Relaxed structures from a DFT study of an O vacancy near the interface of SiO2 on Si0.75Ge0.25(110) strained to Si

They can include metastable forms and reference structures, such as a clean host or a free molecule. Learned potentials proposed many of the starting structures, and made any amorphous part.

A periodic cell (Ge24H6O72Si128), relaxed in r2SCAN:
230
Lattice="10.8886 0 0 0 11.5491 0 -0.1192 0.8476 31.2664" pbc="T T T"
Si 1.417 4.038 0.25
Si 1.481 0.325 0.617
Si 7.9 2.151 0.638
Si 2.797 5.978 0.576
Si 7.94 6.074 0.622
Si 1.439 7.881 0.618
Si 2.874 2.22 0.72
Si 2.702 9.87 0.683
Si 6.609 0.197 0.832
Si 6.657 4.129 0.826
Si 6.691 8.033 0.826
Si 8.063 9.928 0.787
Si -0.003 4.097 2.3
Si 9.472 2.188 2.434
Si 9.48 6.007 2.431
Si 10.874 0.291 2.493
Ge -0.002 7.936 2.543
Si 3.97 6.019 2.637
Si 9.524 9.91 2.6
Si 4.013 2.184 2.745
Si 3.963 9.895 2.671
Si 5.314 0.243 2.751
Ge 5.371 4.119 2.792
Ge 5.35 7.969 2.757
Si 8.139 2.187 4.445
Si 1.256 4.144 4.385
Si 1.219 0.26 4.525
Si 8.185 6.027 4.466
Si 6.758 0.282 4.585
Ge 2.59 2.192 4.609
Si 6.831 4.121 4.637
Si 2.641 6.028 4.553
Si 1.278 7.929 4.584
Si 6.793 7.923 4.633
Ge 2.622 9.889 4.614
Ge 8.152 9.888 4.571
Ge 10.853 4.138 6.424
Si 9.478 6.075 6.438
Si 5.438 0.25 6.534
Si 10.827 0.233 6.488
Ge 9.446 2.161 6.456
Si 5.45 4.135 6.536
Si 4.055 6.028 6.466
Si 5.414 7.955 6.542
Si 10.842 7.969 6.525
Si 4.065 9.886 6.538
Ge 4.053 2.2 6.561
Si 9.485 9.877 6.552
Ge 1.326 0.257 8.45
Si 8.11 2.182 8.448
Si 1.315 4.097 8.431
Ge 2.7 6.04 8.444
Ge 8.111 6.05 8.403
Si 6.773 0.258 8.467
Si 2.684 2.212 8.507
Si 6.757 4.093 8.475
Si 1.32 7.987 8.454
Si 6.731 7.992 8.499
Si 2.724 9.864 8.481
Si 8.127 9.888 8.476
Si 3.997 2.195 10.446
Si 9.476 2.18 10.375
Si -0.022 4.078 10.377
Ge 5.404 4.117 10.446
Si 4.061 6.077 10.407
Ge 9.531 6.054 10.382
Si 0.006 8.012 10.415
Si 9.498 9.892 10.396
Ge 5.395 11.809 10.43
Si 10.842 11.811 10.422
Si 5.418 7.977 10.46
Si 4.024 9.855 10.452
Si 8.127 2.187 12.31
Si 1.309 4.095 12.329
Ge 2.669 6.059 12.338
Si 1.335 11.799 12.345
Si 2.671 2.182 12.383
Si 6.774 4.089 12.403
Ge 8.13 6.047 12.375
Si 1.299 8.015 12.394
Si 6.736 7.985 12.422
Si 2.702 9.894 12.408
Ge 8.155 9.893 12.376
Si 6.767 11.829 12.391
Ge 9.516 2.214 14.244
Si 4.052 2.168 14.297
Si 0.008 4.148 14.286
Si 5.422 4.069 14.328
Ge 4.094 6.063 14.322
Si 9.526 6.06 14.303
Si -0.029 7.977 14.35
Ge 0.014 11.777 14.341
Si 5.417 11.823 14.322
Si 5.423 8.028 14.388
Si 4.028 9.916 14.384
Si 9.481 9.862 14.369
Si 1.458 4.097 16.152
Ge 8.079 6.052 16.201
Si 2.782 2.165 16.263
Ge 8.202 2.193 16.267
Si 6.737 4.09 16.27
Si 2.732 6.033 16.265
Si 8.078 9.907 16.262
Si 1.354 11.846 16.331
Si 6.754 11.826 16.261
Ge 1.309 7.972 16.363
Si 6.689 8.017 16.389
Si 2.718 9.923 16.382
Si 0.193 4.195 18.074
Si 9.52 5.939 18.06
Si 4.12 2.179 18.221
Si 9.668 2.326 18.177
Si 4.039 5.991 18.21
Si 9.41 9.97 18.174
Si 5.47 11.8 18.237
Si 5.449 4.109 18.252
Si 10.666 7.976 18.253
Si -0.033 11.812 18.257
Si 5.295 7.947 18.38
Si 4.011 9.98 18.395
H 3.189 2.168 19.391
O 8.627 2.747 19.387
O 8.606 5.503 19.369
O 1.049 4.34 19.496
O 6.394 4.108 19.615
O 3.099 5.997 19.562
O 8.535 10.107 19.572
O 0.858 11.588 19.625
O 6.456 11.746 19.562
O 6.108 7.678 19.813
O 3.133 10.284 19.772
Si 7.976 4.124 19.951
Si 1.912 5.348 20.436
Si 0.279 7.934 20.535
Si 7.447 10.867 20.49
Si 1.774 10.66 20.589
O 1.008 6.556 21.015
O 1.081 9.263 21.009
H 9.844 7.972 21.185
Si 6.122 8.194 21.343
O 6.659 9.722 21.323
O 8.313 4.115 21.507
O 8.134 11.882 21.549
O 2.514 4.534 21.683
O 4.64 8.21 22.016
O 1.958 11.487 21.956
O 7.005 7.22 22.315
O 3.099 2.126 22.6
O 4.973 3.987 22.573
Si 3.375 3.712 22.747
Si 7.738 0.841 23.037
O 6.652 2.028 22.988
Si 8.748 4.608 22.964
O 9.212 6.169 23.012
Si 2.089 0.999 23.167
O 9.975 3.731 23.514
Si 8.132 7.282 23.499
Si 6.109 3.417 23.594
Si 4.445 8.338 23.622
O 0.717 1.704 23.666
O 8.427 8.88 23.674
O 7.377 4.4 23.827
O 7.025 11.176 23.799
O 9.042 1.294 23.86
O 3.204 9.29 23.976
Si 10.235 2.308 24.248
O 4.096 6.872 24.241
O 2.974 4.089 24.282
O 5.824 8.924 24.26
Si 7.231 9.719 24.422
O 2.698 11.789 24.465
O 0.787 10.096 24.823
O 5.366 3.233 25.033
H 0.349 9.255 24.968
Si 2.387 10.279 24.966
O 7.894 6.852 25.066
Si 3.941 3.801 25.561
Si 3.651 6.679 25.793
O 10.212 2.57 25.861
O 2.044 6.839 25.995
O 7.592 9.935 25.984
O 10.35 7.138 26.203
O 4.119 5.224 26.323
Si 8.858 6.48 26.317
O 9.124 4.889 26.389
H 6.681 0.735 26.467
O 3.266 2.704 26.518
O 2.866 10.027 26.497
O 4.398 7.861 26.588
Si 9.549 3.47 27.041
Si 6.766 10.921 26.99
Si 0.843 7.034 27.055
O 5.301 10.31 27.183
Si 4.076 9.293 27.276
O 8.149 7.053 27.646
O 8.201 2.807 27.662
O 1.352 1.382 27.807
Si 2.651 2.326 27.949
O 1.05 8.403 27.87
O 0.856 5.895 28.196
O 10.524 3.674 28.34
O 7.466 10.924 28.447
O 9.85 12.082 28.552
O 2.224 3.696 28.714
O 9.687 9.482 28.663
O 3.731 1.496 28.829
O 3.847 8.907 28.834
O 7.356 4.956 28.913
Si 7.465 3.359 28.994
Si 0.853 4.515 29.043
Si 7.421 6.554 28.989
Si 0.357 9.247 29.041
Si 0.521 12.185 28.969
O 5.951 2.814 29.058
O 5.922 7.166 29.069
O 1.104 10.681 29.141
Si 8.926 10.852 29.08
Si 4.754 7.998 29.828
Si 4.806 2.053 29.898
O 8.313 2.935 30.323
O 8.317 6.968 30.29
O 0.631 1.384 30.403
O 0.438 8.55 30.494
O 3.767 6.969 30.599
O 8.862 10.908 30.689
O 5.508 0.88 30.759
H 3.534 10.744 30.816
O 4.012 3.042 30.903
O 5.487 9.007 30.853
H 5.57 5.024 30.97

A periodic cell (Ge24H6O72Si128), relaxed in HSE06:
230
Lattice="10.8886 0 0 0 11.5491 0 -0.1192 0.8476 31.2664" pbc="T T T"
Si 1.426 4.041 0.266
Si 1.492 0.327 0.647
Si 2.803 5.983 0.59
Si 7.944 6.08 0.639
Si 1.448 7.887 0.642
Si 2.88 2.225 0.742
Si 7.906 2.161 0.667
Si 2.71 9.873 0.715
Si 6.693 8.036 0.845
Si 8.057 9.935 0.803
Si 6.611 0.209 0.856
Si 6.663 4.137 0.851
Si 0.004 4.103 2.312
Si 9.485 6.009 2.445
Si 10.876 0.297 2.512
Si 9.479 2.195 2.456
Ge 0.001 7.939 2.562
Si 9.528 9.916 2.61
Si 3.971 6.024 2.652
Si 3.969 9.902 2.696
Si 5.316 0.251 2.772
Si 4.02 2.191 2.764
Ge 5.377 4.128 2.816
Ge 5.352 7.974 2.777
Si 1.26 4.153 4.393
Si 1.22 0.265 4.54
Si 8.144 2.192 4.458
Si 8.194 6.032 4.477
Si 6.764 0.289 4.599
Ge 2.591 2.199 4.623
Si 2.646 6.034 4.566
Si 1.284 7.933 4.601
Si 6.801 7.926 4.647
Ge 2.626 9.895 4.636
Ge 8.157 9.894 4.582
Si 6.841 4.128 4.656
Ge 10.858 4.145 6.432
Si 9.485 6.083 6.447
Si 10.831 0.236 6.5
Si 5.446 0.255 6.546
Ge 9.451 2.166 6.467
Si 5.457 4.142 6.548
Si 4.063 6.033 6.473
Si 10.847 7.976 6.537
Ge 4.061 2.206 6.571
Si 5.42 7.959 6.553
Si 4.075 9.892 6.553
Si 9.491 9.881 6.562
Si 1.322 4.102 8.438
Ge 2.706 6.047 8.449
Ge 8.116 6.057 8.408
Ge 1.335 0.261 8.457
Si 6.781 0.263 8.475
Si 2.69 2.218 8.514
Si 8.115 2.187 8.457
Si 6.763 4.098 8.483
Si 1.327 7.995 8.461
Si 6.737 8 8.508
Si 2.733 9.868 8.49
Si 8.133 9.893 8.483
Si 9.483 2.185 10.378
Si -0.015 4.081 10.38
Si 4.069 6.085 10.41
Ge 9.541 6.06 10.384
Si 0.014 8.021 10.418
Si 9.505 9.898 10.398
Ge 5.399 11.813 10.435
Si 10.848 11.816 10.425
Si 4.002 2.2 10.451
Ge 5.409 4.123 10.45
Si 5.425 7.983 10.466
Si 4.031 9.858 10.459
Si 8.134 2.193 12.309
Si 1.317 4.1 12.328
Ge 2.674 6.067 12.339
Si 1.343 11.802 12.343
Si 2.676 2.186 12.382
Si 6.781 4.093 12.403
Ge 8.137 6.053 12.376
Si 1.305 8.024 12.395
Si 6.742 7.991 12.425
Si 2.709 9.9 12.409
Ge 8.161 9.898 12.378
Si 6.775 11.836 12.394
Ge 9.528 2.219 14.238
Si 4.058 2.172 14.29
Si 5.427 4.073 14.321
Si 0.018 4.156 14.283
Ge 4.102 6.069 14.32
Si 9.538 6.066 14.299
Si -0.021 7.984 14.347
Ge 0.022 11.78 14.337
Si 5.423 11.828 14.32
Si 5.431 8.037 14.39
Si 4.036 9.922 14.382
Si 9.487 9.864 14.37
Si 1.471 4.102 16.143
Ge 8.084 6.06 16.19
Si 2.793 2.17 16.253
Ge 8.21 2.198 16.259
Si 6.748 4.093 16.253
Si 2.741 6.039 16.264
Si 8.082 9.912 16.258
Si 6.762 11.83 16.255
Si 1.367 11.852 16.322
Ge 1.315 7.978 16.36
Si 6.693 8.025 16.391
Si 2.725 9.929 16.375
Si 9.527 5.942 18.047
Si 0.206 4.203 18.063
Si 4.135 2.183 18.204
Si 9.684 2.334 18.164
Si 5.466 4.109 18.23
Si 4.054 5.988 18.204
Si 10.663 7.982 18.244
Si 9.416 9.983 18.168
Si -0.021 11.82 18.243
Si 5.477 11.802 18.228
Si 5.294 7.952 18.381
Si 4.013 9.988 18.388
H 3.208 2.18 19.373
O 8.654 2.75 19.381
O 8.619 5.498 19.353
O 1.056 4.35 19.483
O 6.415 4.1 19.586
O 3.127 5.969 19.559
O 8.55 10.135 19.566
O 0.866 11.602 19.61
O 6.455 11.741 19.554
O 6.1 7.69 19.815
O 3.136 10.303 19.76
Si 7.991 4.122 19.935
Si 1.924 5.347 20.426
Si 0.292 7.94 20.521
Si 7.452 10.876 20.484
Si 1.776 10.673 20.575
O 1.035 6.569 20.989
O 1.088 9.273 20.98
H 9.866 7.968 21.186
Si 6.132 8.2 21.345
O 6.676 9.722 21.312
O 8.314 4.117 21.492
O 8.122 11.893 21.549
O 2.504 4.537 21.685
O 1.94 11.49 21.949
O 4.657 8.22 22.026
O 7.016 7.229 22.315
O 3.061 2.128 22.594
O 4.954 3.964 22.569
Si 3.357 3.706 22.747
Si 7.728 0.835 23.041
O 6.641 2.018 23.003
Si 8.732 4.602 22.953
O 9.204 6.159 23.007
Si 2.062 0.998 23.163
O 9.946 3.72 23.517
Si 8.136 7.277 23.504
Si 6.093 3.41 23.591
Si 4.459 8.345 23.629
O 0.69 1.695 23.668
O 8.438 8.872 23.681
O 7.354 4.403 23.802
O 7.023 11.161 23.791
O 9.025 1.285 23.873
O 3.237 9.317 23.979
O 4.08 6.889 24.247
Si 10.214 2.304 24.256
O 2.968 4.085 24.282
O 5.845 8.906 24.269
Si 7.244 9.712 24.424
O 2.681 11.797 24.46
O 0.81 10.072 24.832
O 5.357 3.238 25.032
H 0.39 9.223 24.961
Si 2.404 10.286 24.97
O 7.913 6.847 25.072
Si 3.934 3.806 25.56
Si 3.645 6.688 25.798
O 10.197 2.573 25.867
O 2.043 6.844 26.019
O 7.608 9.943 25.979
O 10.355 7.125 26.237
O 4.117 5.231 26.312
Si 8.861 6.477 26.334
O 9.116 4.887 26.404
H 6.685 0.736 26.461
O 3.262 2.721 26.529
O 2.893 10.041 26.497
O 4.397 7.864 26.594
Si 6.783 10.924 26.985
Si 9.552 3.474 27.055
Si 0.847 7.037 27.084
O 5.325 10.303 27.187
Si 4.095 9.297 27.281
O 8.216 2.814 27.698
O 8.143 7.048 27.658
O 1.372 1.386 27.841
O 1.05 8.409 27.891
Si 2.664 2.339 27.965
O 0.874 5.909 28.232
O 10.54 3.692 28.341
O 7.492 10.935 28.434
O 9.873 12.085 28.583
O 2.232 3.704 28.732
O 9.7 9.491 28.694
O 3.757 1.522 28.835
O 3.871 8.913 28.839
O 7.367 4.962 28.941
Si 7.482 3.369 29.028
Si 7.424 6.558 29.007
Si 0.541 12.185 28.999
O 5.971 2.826 29.097
Si 0.865 4.521 29.059
O 5.925 7.162 29.089
Si 0.368 9.254 29.065
Si 8.937 10.861 29.096
O 1.12 10.683 29.166
Si 4.762 8.002 29.841
Si 4.817 2.068 29.921
O 8.315 6.974 30.308
O 0.649 1.378 30.432
O 8.326 2.955 30.357
O 0.453 8.561 30.517
O 3.767 6.985 30.613
O 8.838 10.917 30.699
O 5.509 0.896 30.787
O 4.012 3.047 30.923
O 5.497 9.003 30.867
H 3.545 10.748 30.851
H 5.574 5.026 30.997

A periodic cell (Ge48H12O145Si256), relaxed in HSE06:
461
Lattice="10.8886 11.5491 0 -10.8886 11.5491 0 -0.1192 0.8476 31.2664" pbc="T T T"
Si 1.424 4.045 0.269
Si 2.81 5.983 0.59
Si -2.943 6.086 0.645
Si 1.45 7.883 0.647
Si -9.396 11.874 0.646
Si 1.498 11.875 0.647
Si -2.957 13.716 0.646
Si 1.51 15.641 0.555
Si -2.925 17.628 0.638
Si -8.165 9.886 0.726
Si 2.714 9.87 0.717
Si 7.91 13.714 0.68
Si -8.015 13.777 0.743
Si 2.855 17.59 0.688
Si 1.463 19.456 0.662
Si -4.191 8.044 0.849
Si 6.703 8.031 0.849
Si -2.827 9.943 0.806
Si 8.058 9.937 0.812
Si 2.908 13.752 0.793
Si -4.207 15.686 0.843
Si -4.264 11.773 0.858
Si 6.614 11.763 0.87
Si 6.668 15.691 0.864
Si 0.007 4.11 2.317
Si -0.009 0.301 2.516
Si -1.403 2.2 2.467
Si -1.4 6.016 2.451
Si -0.004 11.853 2.517
Si -1.397 13.753 2.464
Si 0.014 15.67 2.459
Si -1.399 17.571 2.468
Ge 0.007 7.945 2.569
Si -1.353 9.924 2.613
Ge 0.007 19.5 2.575
Si -1.359 21.472 2.62
Si 3.982 6.022 2.652
Si -6.906 9.909 2.708
Si 3.975 9.899 2.701
Si 4.017 17.6 2.722
Ge -5.503 7.998 2.803
Ge 5.359 7.973 2.781
Si -5.563 11.81 2.774
Si 5.334 11.79 2.797
Si -6.867 13.743 2.763
Si 4.046 13.729 2.805
Ge -5.499 15.675 2.808
Ge 5.391 15.679 2.836
Si 1.264 4.157 4.398
Si -2.686 6.039 4.488
Si -9.663 11.819 4.544
Si 1.227 11.816 4.548
Si -2.74 13.745 4.461
Si 8.154 13.744 4.471
Si 1.278 15.711 4.49
Si -2.697 17.591 4.491
Si 2.654 6.036 4.566
Si 1.291 7.936 4.606
Ge -8.253 9.903 4.646
Ge -2.713 9.91 4.592
Ge 2.633 9.897 4.642
Ge 8.167 9.895 4.596
Si -4.119 11.845 4.605
Si 6.78 11.837 4.619
Ge -8.293 13.753 4.626
Si 2.658 17.598 4.609
Si 1.291 19.493 4.615
Si -4.063 7.942 4.67
Si 6.801 7.933 4.659
Ge 2.601 13.747 4.652
Si -4.043 15.681 4.656
Si 6.855 15.681 4.673
Ge -0.025 4.148 6.438
Si -0.05 0.238 6.506
Ge -1.429 2.167 6.478
Si 4.066 6.037 6.476
Si -1.396 6.087 6.455
Si -0.035 7.979 6.542
Si -0.047 11.792 6.51
Ge -1.433 13.717 6.474
Si -5.428 15.694 6.548
Ge -0.03 15.7 6.493
Si -1.401 17.638 6.46
Si 4.077 17.592 6.503
Si -0.036 19.527 6.55
Si -5.456 7.969 6.567
Si 5.421 7.965 6.561
Si -6.807 9.897 6.563
Si -1.385 9.889 6.572
Si 4.078 9.897 6.561
Si -5.438 11.809 6.551
Si 5.455 11.805 6.561
Ge -6.825 13.759 6.574
Ge 4.072 13.755 6.593
Si 5.464 15.695 6.562
Si -1.39 21.432 6.575
Si 1.326 4.106 8.442
Ge -2.768 6.061 8.416
Ge -2.773 17.612 8.417
Ge 2.709 6.05 8.452
Si -4.144 8.007 8.52
Si 1.332 7.999 8.465
Si 6.737 8.005 8.515
Si -8.153 9.872 8.498
Si -2.75 9.899 8.488
Si 2.735 9.873 8.496
Si 8.137 9.895 8.493
Ge -9.549 11.813 8.464
Si -4.104 11.816 8.479
Ge 1.341 11.817 8.468
Si 6.788 11.814 8.488
Si -2.771 13.739 8.462
Si 8.121 13.739 8.466
Si -8.195 13.77 8.517
Si 2.697 13.771 8.532
Si -4.123 15.651 8.484
Si 1.33 15.656 8.477
Si 6.77 15.651 8.495
Ge 2.712 17.601 8.471
Si 1.332 19.547 8.472
Si -1.402 2.187 10.385
Si -0.012 4.084 10.383
Ge -1.344 6.063 10.389
Si 4.071 6.087 10.412
Si 0.016 8.024 10.421
Si -1.38 9.902 10.402
Ge -5.489 11.815 10.436
Si -0.039 11.821 10.432
Ge 5.402 11.814 10.444
Si -1.404 13.737 10.385
Si -0.015 15.633 10.405
Ge -5.479 15.673 10.449
Ge -1.347 17.612 10.391
Si 4.075 17.637 10.427
Si 0.015 19.572 10.427
Si -1.382 21.449 10.408
Si -0.04 23.367 10.431
Si -5.46 7.987 10.475
Si 5.425 7.986 10.471
Si -6.857 9.86 10.466
Si 4.031 9.861 10.464
Si -6.886 13.751 10.452
Si 4.007 13.751 10.465
Ge 5.414 15.674 10.46
Si 1.317 4.102 12.33
Ge 2.674 6.068 12.339
Si -9.546 11.803 12.349
Si 1.344 11.806 12.349
Si -2.758 13.743 12.311
Si 8.134 13.743 12.313
Si 1.318 15.651 12.346
Ge 2.675 17.617 12.35
Ge -2.751 6.056 12.379
Si -4.144 7.994 12.431
Si 1.307 8.025 12.396
Si 6.741 7.994 12.428
Si -8.181 9.9 12.414
Ge -2.727 9.902 12.378
Si 2.708 9.902 12.411
Ge 8.161 9.9 12.386
Si -4.115 11.838 12.393
Si 6.776 11.838 12.401
Si -8.214 13.736 12.382
Si 2.677 13.737 12.392
Si -4.108 15.644 12.401
Si 6.784 15.644 12.411
Ge -2.754 17.604 12.378
Si 1.306 19.573 12.402
Ge -1.362 2.218 14.241
Ge -1.364 13.768 14.241
Si 0.014 4.156 14.282
Si -1.353 6.067 14.302
Ge 4.101 6.069 14.32
Si -0.023 7.983 14.345
Si -5.47 11.827 14.315
Ge 0.021 11.783 14.34
Si 5.423 11.829 14.325
Si -6.833 13.721 14.287
Si 4.059 13.723 14.298
Si -5.465 15.622 14.315
Si 5.427 15.622 14.327
Si 0.014 15.706 14.292
Si -1.355 17.616 14.3
Ge 4.102 17.618 14.328
Ge 0.02 23.329 14.341
Si -5.459 8.037 14.392
Si 5.428 8.038 14.389
Si -6.855 9.921 14.385
Si -1.4 9.866 14.366
Si 4.035 9.924 14.38
Si -0.024 19.531 14.351
Si -1.403 21.413 14.378
Si 1.465 4.102 16.14
Si 1.467 15.652 16.148
Ge -2.807 6.058 16.193
Si -2.809 9.909 16.247
Si -4.129 11.828 16.243
Si -8.105 13.72 16.246
Si -4.145 15.642 16.245
Ge -2.81 17.61 16.188
Si 2.735 6.039 16.259
Si 8.079 9.91 16.266
Si -9.525 11.849 16.325
Si 6.762 11.83 16.257
Si 1.365 11.856 16.324
Ge -2.684 13.746 16.26
Si 2.79 13.723 16.258
Ge 8.209 13.746 16.262
Si 6.747 15.64 16.259
Si 2.737 17.588 16.268
Si -4.196 8.022 16.39
Ge 1.312 7.977 16.355
Si 6.689 8.023 16.389
Si -8.173 9.924 16.375
Si 2.718 9.931 16.367
Ge 1.306 19.524 16.365
Si -1.362 5.939 18.048
Si -1.368 17.493 18.044
Si 0.203 4.199 18.062
Si 0.196 15.753 18.063
Si -1.206 2.331 18.167
Si 4.045 5.986 18.198
Si -0.226 7.979 18.238
Si -1.472 9.977 18.151
Si -5.429 11.795 18.203
Si -0.027 11.819 18.243
Si 5.471 11.803 18.225
Si -6.764 13.729 18.192
Si 4.132 13.734 18.208
Si -1.213 13.883 18.166
Si -5.436 15.655 18.212
Si 5.466 15.657 18.237
Si 4.051 17.534 18.205
Si -1.48 21.533 18.179
Si -0.024 23.367 18.249
Si -0.232 19.531 18.251
Si -5.596 7.948 18.378
Si 5.282 7.952 18.37
Si -6.885 9.98 18.384
Si 4.008 9.987 18.373
O -2.284 17.05 19.345
O -2.266 5.495 19.358
H -7.687 13.722 19.365
H 3.206 13.726 19.378
O -2.241 14.304 19.383
O 8.651 14.296 19.382
O 1.057 4.343 19.48
O -2.35 10.119 19.542
O -4.449 11.727 19.525
O 1.047 15.9 19.482
O 3.126 5.961 19.56
O 8.544 10.143 19.579
O -10.027 11.597 19.617
O 0.858 11.595 19.611
O 6.445 11.744 19.554
O -4.49 15.647 19.567
O 6.415 15.651 19.592
O 3.121 17.518 19.558
O 3.129 10.294 19.745
O -4.783 7.677 19.806
O 6.081 7.699 19.808
O -7.755 10.302 19.76
Si -2.897 4.12 19.939
Si -2.917 15.675 19.922
Si 1.922 5.34 20.425
Si 1.92 16.891 20.424
Si 0.288 7.934 20.515
Si -3.45 10.864 20.451
Si 7.439 10.883 20.49
Si 0.292 19.485 20.527
Si -9.114 10.67 20.58
Si 1.774 10.663 20.567
O 1.029 6.563 20.983
O 1.085 9.265 20.977
O 1.034 18.113 20.995
O 1.09 20.817 20.986
H -1.027 7.964 21.18
H -1.02 19.515 21.198
Si -4.749 8.192 21.334
Si 6.105 8.209 21.337
O -4.213 9.716 21.294
O 6.657 9.729 21.312
O -2.57 4.112 21.496
O -2.789 11.896 21.502
O -2.625 15.685 21.484
O 8.098 11.904 21.558
O 2.496 4.532 21.688
O 2.502 16.069 21.673
O 1.955 11.474 21.94
O -6.224 8.222 22.013
O 4.63 8.23 22.02
O -8.95 11.485 21.955
O -3.865 7.229 22.31
O -3.905 18.777 22.3
O -7.833 13.673 22.601
O 3.084 13.659 22.577
O -5.943 15.515 22.572
O 4.952 15.52 22.571
Si 3.356 15.241 22.734
Si -7.54 15.253 22.751
Si -2.176 16.151 22.939
Si -2.153 4.603 22.956
O -1.678 6.158 23.007
Si -3.179 12.376 22.994
O -4.272 13.554 22.984
O 6.63 13.577 23.036
O -1.716 17.71 23.013
Si 7.715 12.391 23.054
Si 2.073 12.538 23.146
Si -8.829 12.54 23.172
O -0.937 15.267 23.448
O -0.943 3.717 23.524
Si -2.746 7.277 23.503
Si -2.793 18.827 23.492
Si -6.411 8.344 23.616
Si 4.436 8.349 23.624
O 0.698 13.247 23.623
Si -4.806 14.945 23.588
Si 6.087 14.98 23.603
O 0.688 1.687 23.68
O -2.439 8.87 23.678
O -2.476 20.419 23.668
O -3.534 4.416 23.802
O -3.863 11.154 23.763
O 7.012 11.166 23.803
O -1.858 12.821 23.779
O -3.533 15.921 23.812
O 9.021 12.833 23.876
O -7.634 9.309 23.981
O 3.208 9.311 23.981
O 4.069 6.891 24.242
Si -0.684 13.843 24.175
O 4.118 18.428 24.222
Si -0.678 2.3 24.263
O 2.959 4.082 24.286
O -5.03 8.905 24.263
O 5.82 8.918 24.26
O 2.942 15.609 24.264
Si -3.634 9.716 24.413
Si 7.225 9.711 24.422
O -8.206 11.788 24.467
O 2.671 11.795 24.456
H 0.422 20.729 24.81
O 0.82 21.598 24.826
O 0.793 10.083 24.852
H 0.369 9.236 24.988
Si -8.476 10.273 24.97
Si 2.389 10.288 24.977
O -5.541 14.773 25.029
O 5.348 14.843 25.046
O -2.971 6.849 25.071
O -3.054 18.4 25.054
Si -6.959 15.35 25.562
Si 3.899 15.36 25.555
Si 3.642 6.687 25.796
O -0.766 14.093 25.781
Si 3.608 18.257 25.753
O -0.698 2.57 25.874
O 2.007 18.516 25.86
O 2.04 6.842 26.023
O 7.597 9.926 25.978
O -3.276 9.959 25.968
O -0.591 18.708 26.129
O -0.538 7.119 26.248
O 4.118 5.229 26.307
Si -2.034 6.474 26.339
O -1.811 16.438 26.334
O 4 16.792 26.308
Si -2.07 18.031 26.288
O -1.782 4.883 26.414
O -7.993 10.035 26.503
O 2.888 10.039 26.5
H -4.257 12.273 26.458
H 6.71 12.277 26.483
O 3.264 14.246 26.517
O -7.63 14.268 26.536
O -6.516 7.846 26.59
O 4.395 7.864 26.59
Si 0.81 18.603 26.939
Si -4.116 10.917 26.985
Si 6.788 10.91 26.994
Si -1.413 15 26.954
Si -1.343 3.471 27.064
Si 0.846 7.031 27.09
O -5.553 10.257 27.209
O 5.32 10.309 27.184
Si -6.803 9.275 27.289
Si 4.094 9.296 27.28
O -2.741 14.365 27.639
O -2.738 18.59 27.643
O -2.758 7.048 27.66
O 8.213 14.357 27.711
O -9.513 12.915 27.838
O 1.391 12.885 27.825
O 1.045 8.401 27.902
O 0.885 17.346 27.921
O 1.01 19.887 27.883
Si -8.228 13.876 27.969
Si 2.668 13.858 27.952
O 0.879 5.9 28.234
O -0.388 15.159 28.198
O -0.354 3.689 28.348
O -3.39 10.949 28.425
O 7.497 10.895 28.444
O 9.88 12.047 28.576
O -1.008 12.082 28.584
O 2.225 3.687 28.741
O -1.195 9.487 28.703
O 2.196 15.213 28.707
O -1.191 21.002 28.733
O -7.033 8.886 28.847
O 3.88 8.911 28.839
O -7.134 13.063 28.844
O 3.767 13.072 28.84
Si 0.809 16.032 28.828
O -3.5 16.513 28.937
O -3.516 4.962 28.951
Si -3.469 6.558 29.015
Si -10.338 12.146 28.988
Si 0.55 12.172 28.999
Si -3.421 14.917 29.002
Si 7.484 14.918 29.042
Si -3.454 18.109 29
Si 0.863 4.514 29.064
O -4.972 7.153 29.105
Si 0.36 9.243 29.078
Si 8.942 10.832 29.108
Si -1.951 10.864 29.095
O -4.941 14.402 29.089
O 5.972 14.381 29.117
O -4.958 18.705 29.078
Si 0.373 20.758 29.064
O 1.129 22.189 29.132
O 1.116 10.667 29.187
Si 4.772 7.996 29.838
Si -6.131 7.997 29.86
Si -6.074 13.626 29.922
Si 4.814 13.625 29.935
O -2.576 6.98 30.313
O -2.573 14.479 30.323
O -2.573 18.538 30.302
O -10.232 12.883 30.424
O 0.673 12.926 30.426
O 8.33 14.506 30.371
O 0.565 16.407 30.381
O 0.445 8.548 30.529
O 0.503 20.084 30.522
O 3.772 6.983 30.612
O -2.053 10.924 30.699
O 8.841 10.92 30.71
O 3.775 18.542 30.666
O -5.362 12.464 30.785
O 5.502 12.456 30.808
O -5.389 9.01 30.872
O 5.511 8.99 30.869
H 3.551 10.743 30.855
H -7.334 10.759 30.859
O -6.882 14.6 30.927
O 4 14.606 30.929
H -5.298 16.579 30.991
H 5.574 16.572 31.015
